Relaxed crystal structures

Hf8C2O (C2/m), relaxed in r2SCAN:
{"group": "C2/m", "cell": {"a": 10.23, "b": 7.636, "c": 4.873, "beta": 90.62}, "sites": [["Hf", "4i", 0.1752, 0, 0.7378], ["Hf", "4i", 0.3899, 0, 0.2471], ["Hf", "8j", 0.105, 0.2114, 0.2421], ["C", "4i", 0.3871, 0, 0.7451], ["O", "2a", 0, 0, 0]]}

Hf2S (P63/mmc), no spin, relaxed in r2SCAN:
{"group": "P6_3/mmc", "cell": {"a": 3.381, "c": 11.74}, "sites": [["Hf", "4f", "1/3", "2/3", 0.1005], ["S", "2b", 0, 0, 0.25]]}
